Relaxed structures from a DFT study of Sn on Ru's site at the coherent twin boundary on (10-11) in Ru (P63/mmc)

They can include metastable forms and reference structures, such as a clean host or a free molecule. Learned potentials proposed many of the starting structures, and made any amorphous part.

A guest at one site (Ru251Sn), relaxed in r2SCAN:
252
Lattice="0 -9.7272 0 9.465 4.8636 0 0 0 37.0777" pbc="T T T"
Ru 0 -4.648 0.795
Ru 2.704 -4.648 0.795
Ru 5.409 -4.648 0.794
Ru 8.113 -4.646 0.795
Ru 1.352 0.216 0.795
Ru 4.056 0.217 0.795
Ru 6.76 0.216 0.794
Ru 0.001 -7.266 1.136
Ru 2.704 -7.266 1.136
Ru 1.352 -2.405 1.135
Ru 4.057 -2.404 1.138
Ru 6.761 -2.401 1.134
Ru 5.408 2.462 1.134
Ru 8.113 2.46 1.138
Ru 1.352 -5.773 2.843
Ru 4.058 -5.77 2.841
Ru 6.759 -5.773 2.844
Ru 0 -0.91 2.837
Ru 2.704 -0.91 2.837
Ru 5.41 -0.909 2.844
Ru 8.111 -0.907 2.841
Ru 1.352 -8.393 3.19
Ru 2.706 -3.53 3.184
Ru 5.41 -3.527 3.186
Ru 8.111 -3.532 3.187
Ru 4.059 1.332 3.187
Ru 6.759 1.337 3.186
Ru 9.463 1.333 3.184
Ru 2.708 -6.914 4.905
Ru 5.409 -6.909 4.909
Ru 9.461 -2.051 4.905
Ru 1.352 -2.044 4.91
Ru 4.059 -2.041 4.907
Ru 6.76 -2.046 4.909
Ru 8.11 2.823 4.907
Ru 1.352 -4.655 5.244
Ru 4.046 -4.662 5.233
Ru 6.762 -4.66 5.23
Ru 9.451 -4.672 5.216
Ru 2.718 0.192 5.216
Ru 5.407 0.204 5.23
Ru 8.123 0.202 5.233
Ru 1.352 -8.074 6.87
Ru 2.706 -3.16 6.939
Ru 5.41 -3.172 6.934
Ru 8.114 -3.172 6.929
Ru 4.056 1.691 6.929
Ru 6.76 1.691 6.934
Ru 9.464 1.703 6.939
Ru 5.413 -5.751 7.322
Ru 2.764 -5.721 7.26
Ru 1.352 -0.879 7.34
Ru 4.061 -0.894 7.311
Ru 6.756 -0.887 7.322
Ru 9.405 -0.857 7.26
Ru 8.108 3.97 7.311
Sn 1.352 -6.907 9.217
Ru 4.091 -6.939 9.217
Ru 9.45 -4.379 9.217
Ru 4.059 -4.323 9.217
Ru 6.76 -4.324 9.217
Ru 1.352 -4.224 9.217
Ru 2.724 -2.074 9.217
Ru 5.408 -2.076 9.217
Ru 8.078 -2.076 9.217
Ru 2.719 0.485 9.217
Ru 5.409 0.539 9.217
Ru 8.11 0.541 9.217
Ru 6.761 2.788 9.217
Ru 9.445 2.789 9.217
Ru 5.413 -5.751 11.111
Ru 1.352 -0.879 11.093
Ru 4.061 -0.894 11.123
Ru 6.756 -0.887 11.111
Ru 8.108 3.97 11.123
Ru 2.764 -5.721 11.173
Ru 9.405 -0.857 11.173
Ru 2.706 -3.16 11.495
Ru 5.41 -3.172 11.499
Ru 8.114 -3.172 11.504
Ru 4.056 1.691 11.504
Ru 6.76 1.691 11.499
Ru 9.464 1.703 11.495
Ru 1.352 -8.074 11.563
Ru 1.352 -4.655 13.189
Ru 4.046 -4.662 13.2
Ru 6.762 -4.66 13.204
Ru 9.451 -4.672 13.217
Ru 2.718 0.192 13.217
Ru 5.407 0.204 13.204
Ru 8.123 0.202 13.2
Ru 2.708 -6.914 13.528
Ru 5.409 -6.909 13.525
Ru 9.461 -2.051 13.528
Ru 1.352 -2.044 13.523
Ru 4.059 -2.041 13.527
Ru 6.76 -2.046 13.525
Ru 8.11 2.823 13.527
Ru 1.352 -8.393 15.244
Ru 2.706 -3.53 15.249
Ru 5.41 -3.527 15.247
Ru 8.111 -3.532 15.247
Ru 4.059 1.332 15.247
Ru 6.759 1.337 15.247
Ru 9.463 1.333 15.249
Ru 1.352 -5.773 15.59
Ru 4.058 -5.77 15.592
Ru 6.759 -5.773 15.59
Ru 0 -0.91 15.596
Ru 2.704 -0.91 15.596
Ru 5.41 -0.909 15.59
Ru 8.111 -0.907 15.592
Ru 0.001 -7.266 17.298
Ru 2.704 -7.266 17.298
Ru 1.352 -2.405 17.299
Ru 4.057 -2.404 17.296
Ru 6.761 -2.401 17.299
Ru 5.408 2.462 17.299
Ru 8.113 2.46 17.296
Ru 0 -4.648 17.639
Ru 2.704 -4.648 17.639
Ru 5.409 -4.648 17.639
Ru 8.113 -4.646 17.639
Ru 1.352 0.216 17.638
Ru 4.056 0.217 17.639
Ru 6.76 0.216 17.639
Ru 4.057 -6.138 19.349
Ru 8.112 -1.274 19.349
Ru 1.352 -6.137 19.35
Ru 6.761 -6.137 19.352
Ru 0.001 -1.275 19.352
Ru 2.704 -1.275 19.352
Ru 5.408 -1.274 19.352
Ru -0.001 -8.383 19.691
Ru 1.352 -3.519 19.691
Ru 4.057 -3.519 19.691
Ru 6.76 -3.518 19.692
Ru 2.705 1.344 19.691
Ru 5.409 1.346 19.692
Ru 8.113 1.345 19.691
Ru 0.001 -5.012 21.398
Ru 2.704 -5.012 21.398
Ru 5.408 -5.013 21.398
Ru 8.113 -5.014 21.396
Ru 4.057 -0.15 21.396
Ru 1.352 -0.15 21.397
Ru 6.761 -0.15 21.398
Ru 1.352 -7.255 21.743
Ru 4.056 -7.256 21.743
Ru 0 -2.392 21.744
Ru 2.705 -2.392 21.744
Ru 5.409 -2.392 21.744
Ru 8.114 -2.392 21.743
Ru 6.761 2.471 21.744
Ru 0.001 -8.741 23.463
Ru 1.352 -3.878 23.462
Ru 4.057 -3.878 23.463
Ru 6.761 -3.878 23.463
Ru 2.704 0.986 23.463
Ru 5.408 0.986 23.463
Ru 8.113 0.986 23.463
Ru 0 -6.124 23.783
Ru 2.705 -6.124 23.783
Ru 5.409 -6.124 23.783
Ru 1.352 -1.261 23.783
Ru 4.056 -1.26 23.783
Ru 6.76 -1.261 23.783
Ru 8.113 3.604 23.783
Ru 1.352 -7.614 25.48
Ru 4.057 -7.614 25.481
Ru 5.408 -2.75 25.48
Ru 8.113 -2.75 25.481
Ru 0 -2.75 25.481
Ru 2.704 -2.75 25.481
Ru 6.761 2.113 25.48
Ru 1.352 -5.036 25.87
Ru 4.056 -5.036 25.871
Ru 6.761 -5.036 25.871
Ru 0 -0.172 25.871
Ru 2.704 -0.172 25.871
Ru 5.409 -0.172 25.871
Ru 8.113 -0.172 25.871
Ru 1.352 -8.706 27.756
Ru 0 -6.466 27.756
Ru 2.704 -6.466 27.756
Ru 5.408 -6.465 27.756
Ru 0 -3.842 27.756
Ru 2.704 -3.842 27.756
Ru 5.409 -3.842 27.756
Ru 8.113 -3.842 27.756
Ru 1.352 -1.603 27.756
Ru 4.056 -1.602 27.756
Ru 6.761 -1.602 27.756
Ru 4.056 1.022 27.756
Ru 6.761 1.022 27.756
Ru 8.113 3.262 27.756
Ru 1.352 -5.036 29.641
Ru 4.056 -5.036 29.64
Ru 6.761 -5.036 29.641
Ru 0 -0.172 29.64
Ru 2.704 -0.172 29.64
Ru 5.409 -0.172 29.641
Ru 8.113 -0.172 29.64
Ru 1.352 -7.614 30.031
Ru 4.057 -7.614 30.031
Ru 5.408 -2.75 30.031
Ru 8.113 -2.75 30.031
Ru 0 -2.75 30.03
Ru 2.704 -2.75 30.03
Ru 6.761 2.113 30.031
Ru 0 -6.124 31.728
Ru 2.705 -6.124 31.728
Ru 5.409 -6.124 31.728
Ru 1.352 -1.261 31.728
Ru 4.056 -1.26 31.728
Ru 6.76 -1.261 31.728
Ru 8.113 3.604 31.728
Ru 0.001 -8.741 32.048
Ru 1.352 -3.878 32.049
Ru 4.057 -3.878 32.049
Ru 6.761 -3.878 32.048
Ru 2.704 0.986 32.048
Ru 5.408 0.986 32.048
Ru 8.113 0.986 32.049
Ru 1.352 -7.255 33.768
Ru 4.056 -7.256 33.768
Ru 0 -2.392 33.767
Ru 2.705 -2.392 33.767
Ru 5.409 -2.392 33.767
Ru 8.114 -2.392 33.768
Ru 6.761 2.471 33.767
Ru 0.001 -5.012 34.113
Ru 2.704 -5.012 34.113
Ru 5.408 -5.013 34.114
Ru 8.113 -5.014 34.115
Ru 4.057 -0.15 34.115
Ru 1.352 -0.15 34.114
Ru 6.761 -0.15 34.114
Ru -0.001 -8.383 35.82
Ru 1.352 -3.519 35.82
Ru 4.057 -3.519 35.82
Ru 6.76 -3.518 35.819
Ru 2.705 1.344 35.82
Ru 5.409 1.346 35.819
Ru 8.113 1.345 35.82
Ru 1.352 -6.137 36.161
Ru 4.057 -6.138 36.162
Ru 6.761 -6.137 36.159
Ru 0.001 -1.275 36.159
Ru 2.704 -1.275 36.159
Ru 5.408 -1.274 36.159
Ru 8.112 -1.274 36.162

A guest at one site (Ru251Sn), relaxed in r2SCAN:
252
Lattice="0 -9.7272 0 9.465 4.8636 0 0 0 37.0777" pbc="T T T"
Ru 0 -4.648 0.793
Ru 2.704 -4.648 0.794
Ru 5.409 -4.648 0.793
Ru 8.113 -4.647 0.791
Ru 1.352 0.217 0.792
Ru 4.057 0.217 0.792
Ru 6.761 0.216 0.791
Ru 0 -7.266 1.134
Ru 2.704 -7.264 1.135
Ru 1.353 -2.404 1.133
Ru 4.056 -2.404 1.133
Ru 6.762 -2.404 1.133
Ru 5.409 2.461 1.134
Ru 8.112 2.46 1.133
Ru 1.349 -5.775 2.835
Ru 4.059 -5.775 2.835
Ru 6.761 -5.774 2.84
Ru 2.704 -0.902 2.843
Ru 5.411 -0.911 2.838
Ru 8.112 -0.91 2.84
Ru 9.463 3.953 2.838
Ru 1.35 -8.397 3.183
Ru 2.704 -3.525 3.19
Ru 5.41 -3.534 3.182
Ru 8.111 -3.528 3.186
Ru 4.059 1.33 3.183
Ru 6.762 1.335 3.186
Ru 9.464 1.33 3.182
Ru 2.704 -6.897 4.906
Ru 5.41 -6.911 4.915
Ru 1.346 -2.048 4.893
Ru 4.063 -2.048 4.893
Ru 6.759 -2.045 4.903
Ru 9.464 -2.047 4.915
Ru 8.115 2.819 4.903
Ru 1.349 -4.659 5.222
Ru 4.06 -4.659 5.222
Ru 6.766 -4.66 5.229
Ru 9.462 -4.663 5.219
Ru 2.704 0.201 5.225
Ru 5.412 0.201 5.219
Ru 8.108 0.204 5.229
Ru 1.338 -8.012 6.889
Ru 2.704 -3.165 6.919
Ru 5.414 -3.182 6.933
Ru 8.12 -3.171 6.942
Ru 4.07 1.716 6.889
Ru 6.753 1.693 6.942
Ru 9.46 1.681 6.933
Ru -0.001 -5.74 7.323
Ru 2.704 -5.75 7.319
Ru 5.409 -5.74 7.323
Ru 1.332 -0.935 7.264
Ru 4.077 -0.935 7.264
Ru 6.76 -0.888 7.322
Ru 8.113 3.976 7.322
Ru 1.346 -6.892 9.217
Ru 4.063 -6.892 9.217
Ru 1.332 -4.311 9.217
Ru 4.076 -4.311 9.217
Ru 6.762 -4.301 9.217
Ru 9.397 -4.313 9.217
Ru 0.007 -2.064 9.217
Ru 2.704 -2.141 9.217
Ru 5.402 -2.064 9.217
Ru 8.108 -2.06 9.217
Sn 2.704 0.54 9.217
Ru 5.476 0.551 9.217
Ru 8.111 0.562 9.217
Ru 6.766 2.804 9.217
Ru -0.001 -5.74 11.11
Ru 2.704 -5.75 11.115
Ru 5.409 -5.74 11.11
Ru 6.76 -0.888 11.112
Ru 8.113 3.976 11.112
Ru 1.332 -0.935 11.17
Ru 4.077 -0.935 11.17
Ru 1.338 -8.012 11.545
Ru 2.704 -3.165 11.515
Ru 5.414 -3.182 11.5
Ru 8.12 -3.171 11.492
Ru 4.07 1.716 11.545
Ru 6.753 1.693 11.492
Ru 9.46 1.681 11.5
Ru 1.349 -4.659 13.211
Ru 4.06 -4.659 13.211
Ru 6.766 -4.66 13.204
Ru 9.462 -4.663 13.214
Ru 2.704 0.201 13.208
Ru 5.412 0.201 13.214
Ru 8.108 0.204 13.204
Ru 2.704 -6.897 13.527
Ru 5.41 -6.911 13.518
Ru 1.346 -2.048 13.541
Ru 4.063 -2.048 13.541
Ru 6.759 -2.045 13.53
Ru 9.464 -2.047 13.518
Ru 8.115 2.819 13.53
Ru 2.704 -3.525 15.244
Ru 8.111 -3.528 15.248
Ru 6.762 1.335 15.248
Ru 1.35 -8.397 15.251
Ru 5.41 -3.534 15.251
Ru 4.059 1.33 15.251
Ru 9.464 1.33 15.251
Ru 1.349 -5.775 15.599
Ru 4.059 -5.775 15.599
Ru 6.761 -5.774 15.594
Ru 2.704 -0.902 15.59
Ru 5.411 -0.911 15.595
Ru 8.112 -0.91 15.594
Ru 9.463 3.953 15.595
Ru 0 -7.266 17.3
Ru 2.704 -7.264 17.298
Ru 1.353 -2.404 17.301
Ru 4.056 -2.404 17.301
Ru 6.762 -2.404 17.301
Ru 5.409 2.461 17.3
Ru 8.112 2.46 17.301
Ru 0 -4.648 17.641
Ru 2.704 -4.648 17.639
Ru 5.409 -4.648 17.641
Ru 8.113 -4.647 17.643
Ru 1.352 0.217 17.641
Ru 4.057 0.217 17.641
Ru 6.761 0.216 17.643
Ru 1.352 -6.138 19.353
Ru 4.057 -6.138 19.353
Ru 6.761 -6.137 19.353
Ru 0.001 -1.275 19.353
Ru 2.704 -1.273 19.351
Ru 5.408 -1.275 19.353
Ru 8.113 -1.273 19.353
Ru -0.001 -8.382 19.691
Ru 1.352 -3.519 19.693
Ru 4.056 -3.519 19.693
Ru 6.761 -3.519 19.694
Ru 2.704 1.345 19.693
Ru 5.409 1.345 19.691
Ru 8.113 1.345 19.694
Ru 0 -5.014 21.398
Ru 2.704 -5.012 21.398
Ru 5.408 -5.014 21.398
Ru 8.113 -5.014 21.399
Ru 1.351 -0.15 21.398
Ru 4.057 -0.15 21.398
Ru 6.76 -0.15 21.399
Ru 1.353 -7.256 21.745
Ru 4.055 -7.256 21.745
Ru 0 -2.392 21.744
Ru 2.704 -2.392 21.744
Ru 5.409 -2.392 21.744
Ru 8.113 -2.392 21.745
Ru 6.761 2.471 21.745
Ru 0 -8.742 23.463
Ru 1.352 -3.878 23.463
Ru 4.056 -3.878 23.463
Ru 6.761 -3.878 23.464
Ru 2.704 0.986 23.464
Ru 5.408 0.986 23.463
Ru 8.113 0.986 23.464
Ru 0 -6.124 23.784
Ru 2.704 -6.125 23.783
Ru 5.409 -6.124 23.784
Ru 1.352 -1.261 23.784
Ru 4.056 -1.261 23.784
Ru 6.761 -1.261 23.784
Ru 8.113 3.603 23.784
Ru 1.352 -7.614 25.481
Ru 4.057 -7.614 25.481
Ru 0 -2.751 25.481
Ru 2.704 -2.75 25.481
Ru 5.408 -2.751 25.481
Ru 8.113 -2.75 25.481
Ru 6.761 2.113 25.481
Ru 1.352 -5.036 25.871
Ru 4.056 -5.036 25.871
Ru 6.761 -5.036 25.871
Ru 0 -0.173 25.871
Ru 2.704 -0.173 25.871
Ru 5.409 -0.173 25.871
Ru 8.113 -0.173 25.871
Ru 1.352 -8.706 27.756
Ru 0 -6.466 27.756
Ru 2.704 -6.466 27.756
Ru 5.408 -6.466 27.756
Ru 0 -3.842 27.756
Ru 2.704 -3.843 27.756
Ru 5.409 -3.842 27.756
Ru 8.113 -3.842 27.756
Ru 1.353 -1.602 27.756
Ru 4.056 -1.602 27.756
Ru 6.761 -1.602 27.756
Ru 4.057 1.022 27.756
Ru 6.76 1.021 27.756
Ru 8.112 3.261 27.756
Ru 1.352 -5.036 29.64
Ru 4.056 -5.036 29.64
Ru 6.761 -5.036 29.64
Ru 0 -0.173 29.64
Ru 2.704 -0.173 29.64
Ru 5.409 -0.173 29.64
Ru 8.113 -0.173 29.64
Ru 1.352 -7.614 30.03
Ru 4.057 -7.614 30.03
Ru 0 -2.751 30.03
Ru 2.704 -2.75 30.03
Ru 5.408 -2.751 30.03
Ru 8.113 -2.75 30.03
Ru 6.761 2.113 30.03
Ru 0 -6.124 31.727
Ru 2.704 -6.125 31.728
Ru 5.409 -6.124 31.727
Ru 1.352 -1.261 31.727
Ru 4.056 -1.261 31.727
Ru 6.761 -1.261 31.727
Ru 8.113 3.603 31.727
Ru 0 -8.742 32.048
Ru 1.352 -3.878 32.048
Ru 4.056 -3.878 32.048
Ru 6.761 -3.878 32.047
Ru 2.704 0.986 32.047
Ru 5.408 0.986 32.048
Ru 8.113 0.986 32.047
Ru 1.353 -7.256 33.766
Ru 4.055 -7.256 33.766
Ru 0 -2.392 33.767
Ru 2.704 -2.392 33.767
Ru 5.409 -2.392 33.767
Ru 8.113 -2.392 33.766
Ru 6.761 2.471 33.766
Ru 0 -5.014 34.113
Ru 2.704 -5.012 34.113
Ru 5.408 -5.014 34.113
Ru 8.113 -5.014 34.113
Ru 1.351 -0.15 34.113
Ru 4.057 -0.15 34.113
Ru 6.76 -0.15 34.113
Ru -0.001 -8.382 35.82
Ru 1.352 -3.519 35.818
Ru 4.056 -3.519 35.818
Ru 6.761 -3.519 35.817
Ru 2.704 1.345 35.818
Ru 5.409 1.345 35.82
Ru 8.113 1.345 35.817
Ru 1.352 -6.138 36.158
Ru 4.057 -6.138 36.158
Ru 6.761 -6.137 36.158
Ru 0.001 -1.275 36.158
Ru 2.704 -1.273 36.16
Ru 5.408 -1.275 36.158
Ru 8.113 -1.273 36.158

A guest at one site (Ru251Sn), relaxed in r2SCAN:
252
Lattice="0 -9.7272 0 9.465 4.8636 0 0 0 37.0777" pbc="T T T"
Ru 2.704 -4.649 0.794
Ru 5.41 -4.647 0.792
Ru 8.111 -4.649 0.794
Ru 1.352 0.213 0.79
Ru 4.056 0.213 0.79
Ru 6.762 0.215 0.794
Ru 9.464 0.217 0.792
Ru 2.704 -7.264 1.135
Ru 1.35 -2.406 1.131
Ru 4.058 -2.406 1.131
Ru 6.76 -2.402 1.133
Ru 9.462 -2.405 1.133
Ru 5.412 2.459 1.133
Ru 8.113 2.462 1.133
Ru 1.348 -5.782 2.833
Ru 4.06 -5.782 2.833
Ru 6.762 -5.772 2.841
Ru 2.704 -0.907 2.84
Ru 5.411 -0.904 2.841
Ru 8.111 -0.908 2.841
Ru 9.463 3.959 2.841
Ru 1.343 -8.403 3.18
Ru 0.007 -3.534 3.188
Ru 2.704 -3.524 3.198
Ru 5.401 -3.534 3.188
Ru 8.117 -3.527 3.187
Ru 4.066 1.324 3.18
Ru 6.757 1.336 3.187
Ru 2.704 -6.945 4.868
Ru 5.41 -6.913 4.917
Ru 1.347 -2.034 4.912
Ru 4.062 -2.034 4.912
Ru 6.762 -2.045 4.911
Ru 9.464 -2.05 4.917
Ru 8.111 2.818 4.911
Ru 6.756 -4.663 5.231
Ru 9.456 -4.666 5.224
Ru 1.312 -4.64 5.189
Ru 4.096 -4.64 5.189
Ru 2.704 0.213 5.241
Ru 5.418 0.198 5.224
Ru 8.117 0.2 5.231
Ru 1.328 -8.077 6.927
Ru 5.41 -3.164 6.937
Ru 8.102 -3.171 6.936
Ru 2.704 -3.055 6.929
Ru 4.081 1.65 6.927
Ru 6.771 1.693 6.936
Ru 9.463 1.699 6.937
Sn 2.704 -5.669 7.311
Ru 5.471 -5.74 7.322
Ru 1.338 -0.876 7.335
Ru 4.071 -0.876 7.335
Ru 6.766 -0.883 7.333
Ru 9.402 -0.876 7.322
Ru 8.107 3.981 7.333
Ru 0.001 -9.187 9.225
Ru 1.352 -6.96 9.242
Ru 4.057 -6.96 9.242
Ru 6.759 -4.317 9.232
Ru 2.704 -2.064 9.23
Ru 5.422 -2.061 9.222
Ru 8.114 -2.082 9.223
Ru 2.704 0.549 9.249
Ru 5.407 0.541 9.225
Ru 8.115 0.547 9.232
Ru 6.76 2.781 9.223
Ru 9.452 2.802 9.222
Ru 1.327 -4.273 9.324
Ru 4.082 -4.273 9.324
Ru 0 -5.759 11.119
Ru 5.409 -5.759 11.119
Ru 2.704 -5.744 11.11
Ru 1.348 -0.888 11.115
Ru 4.061 -0.888 11.115
Ru 6.759 -0.89 11.118
Ru 8.115 3.973 11.118
Ru 1.348 -8.044 11.511
Ru 0 -3.181 11.491
Ru 2.704 -3.169 11.499
Ru 5.409 -3.181 11.491
Ru 8.114 -3.173 11.507
Ru 4.061 1.683 11.511
Ru 6.759 1.691 11.507
Ru 1.351 -4.664 13.207
Ru 4.058 -4.664 13.207
Ru 6.758 -4.662 13.203
Ru 9.461 -4.665 13.207
Ru 2.704 0.21 13.198
Ru 5.412 0.199 13.207
Ru 8.115 0.202 13.203
Ru 2.704 -6.907 13.521
Ru 5.41 -6.911 13.527
Ru 1.349 -2.043 13.528
Ru 4.059 -2.043 13.528
Ru 6.762 -2.044 13.527
Ru 9.464 -2.048 13.527
Ru 8.111 2.819 13.527
Ru 1.352 -8.394 15.244
Ru 0 -3.531 15.244
Ru 2.704 -3.53 15.242
Ru 5.408 -3.531 15.244
Ru 8.112 -3.532 15.245
Ru 4.056 1.333 15.244
Ru 6.761 1.331 15.245
Ru 1.353 -5.773 15.592
Ru 4.056 -5.773 15.592
Ru 6.76 -5.773 15.591
Ru 0.001 -0.91 15.589
Ru 2.704 -0.91 15.586
Ru 5.408 -0.91 15.589
Ru 8.113 -0.909 15.591
Ru 0.001 -7.269 17.296
Ru 2.704 -7.267 17.295
Ru 1.352 -2.405 17.295
Ru 4.057 -2.405 17.295
Ru 6.761 -2.404 17.296
Ru 5.408 2.459 17.296
Ru 8.113 2.46 17.296
Ru -0.001 -4.649 17.636
Ru 2.704 -4.649 17.637
Ru 5.409 -4.649 17.636
Ru 8.113 -4.649 17.638
Ru 1.353 0.215 17.638
Ru 4.056 0.215 17.638
Ru 6.761 0.215 17.638
Ru 1.352 -6.139 19.348
Ru 4.057 -6.139 19.348
Ru 6.761 -6.139 19.349
Ru 0 -1.276 19.349
Ru 2.704 -1.275 19.349
Ru 5.408 -1.276 19.349
Ru 8.113 -1.275 19.349
Ru 0 -8.384 19.689
Ru 1.353 -3.519 19.69
Ru 4.056 -3.519 19.69
Ru 6.76 -3.52 19.69
Ru 2.704 1.344 19.689
Ru 5.409 1.344 19.689
Ru 8.113 1.344 19.69
Ru 0 -5.014 21.395
Ru 2.704 -5.014 21.395
Ru 5.408 -5.014 21.395
Ru 8.113 -5.014 21.395
Ru 1.352 -0.151 21.394
Ru 4.056 -0.151 21.394
Ru 6.761 -0.151 21.395
Ru 1.352 -7.257 21.742
Ru 4.056 -7.257 21.742
Ru -0.001 -2.393 21.741
Ru 2.704 -2.393 21.74
Ru 5.409 -2.393 21.741
Ru 8.113 -2.393 21.742
Ru 6.76 2.471 21.742
Ru 0 -8.742 23.46
Ru 1.352 -3.878 23.46
Ru 4.056 -3.878 23.46
Ru 6.761 -3.878 23.461
Ru 2.704 0.985 23.461
Ru 5.408 0.985 23.46
Ru 8.113 0.985 23.461
Ru 0 -6.125 23.78
Ru 2.704 -6.125 23.781
Ru 5.409 -6.125 23.78
Ru 1.352 -1.261 23.781
Ru 4.056 -1.261 23.781
Ru 6.76 -1.261 23.781
Ru 8.113 3.602 23.781
Ru 1.352 -7.614 25.478
Ru 4.056 -7.614 25.478
Ru 0 -2.751 25.478
Ru 2.704 -2.752 25.478
Ru 5.408 -2.751 25.478
Ru 8.113 -2.751 25.478
Ru 6.761 2.113 25.478
Ru 1.352 -5.036 25.868
Ru 4.056 -5.036 25.868
Ru 6.76 -5.037 25.869
Ru 0 -0.173 25.868
Ru 2.704 -0.174 25.869
Ru 5.409 -0.173 25.868
Ru 8.113 -0.173 25.869
Ru 1.352 -8.706 27.753
Ru 0 -6.466 27.753
Ru 2.704 -6.466 27.754
Ru 5.408 -6.466 27.753
Ru 0 -3.842 27.753
Ru 2.704 -3.842 27.754
Ru 5.408 -3.842 27.753
Ru 8.113 -3.842 27.753
Ru 1.352 -1.602 27.753
Ru 4.057 -1.602 27.753
Ru 6.761 -1.603 27.753
Ru 4.057 1.021 27.753
Ru 6.761 1.021 27.753
Ru 8.113 3.261 27.753
Ru 1.352 -5.037 29.638
Ru 4.056 -5.037 29.638
Ru 6.761 -5.037 29.638
Ru 0 -0.173 29.638
Ru 2.704 -0.173 29.638
Ru 5.409 -0.173 29.638
Ru 8.113 -0.173 29.638
Ru 1.352 -7.614 30.028
Ru 4.056 -7.614 30.028
Ru 0 -2.751 30.028
Ru 2.704 -2.752 30.029
Ru 5.409 -2.751 30.028
Ru 8.113 -2.751 30.028
Ru 6.761 2.112 30.028
Ru 0 -6.125 31.727
Ru 2.704 -6.125 31.726
Ru 5.408 -6.125 31.727
Ru 1.352 -1.261 31.726
Ru 4.057 -1.261 31.726
Ru 6.761 -1.261 31.725
Ru 8.113 3.602 31.725
Ru 0 -8.742 32.047
Ru 1.353 -3.878 32.046
Ru 4.056 -3.878 32.046
Ru 6.761 -3.878 32.046
Ru 2.704 0.985 32.046
Ru 5.409 0.985 32.047
Ru 8.113 0.985 32.046
Ru 1.352 -7.257 33.765
Ru 4.057 -7.257 33.765
Ru 0 -2.392 33.766
Ru 2.704 -2.392 33.765
Ru 5.409 -2.392 33.766
Ru 8.113 -2.392 33.765
Ru 6.761 2.471 33.765
Ru 2.704 -5.013 34.112
Ru 5.41 -5.014 34.113
Ru 8.113 -5.014 34.111
Ru 1.352 -0.151 34.112
Ru 4.057 -0.151 34.112
Ru 6.761 -0.15 34.111
Ru 9.464 -0.151 34.113
Ru 0 -8.382 35.818
Ru 1.352 -3.52 35.817
Ru 4.057 -3.52 35.817
Ru 6.762 -3.52 35.817
Ru 2.704 1.343 35.818
Ru 5.409 1.345 35.818
Ru 8.112 1.344 35.817
Ru 1.352 -6.139 36.159
Ru 4.056 -6.139 36.159
Ru 6.76 -6.137 36.157
Ru 0 -1.276 36.16
Ru 2.704 -1.277 36.157
Ru 5.408 -1.276 36.16
Ru 8.113 -1.274 36.157
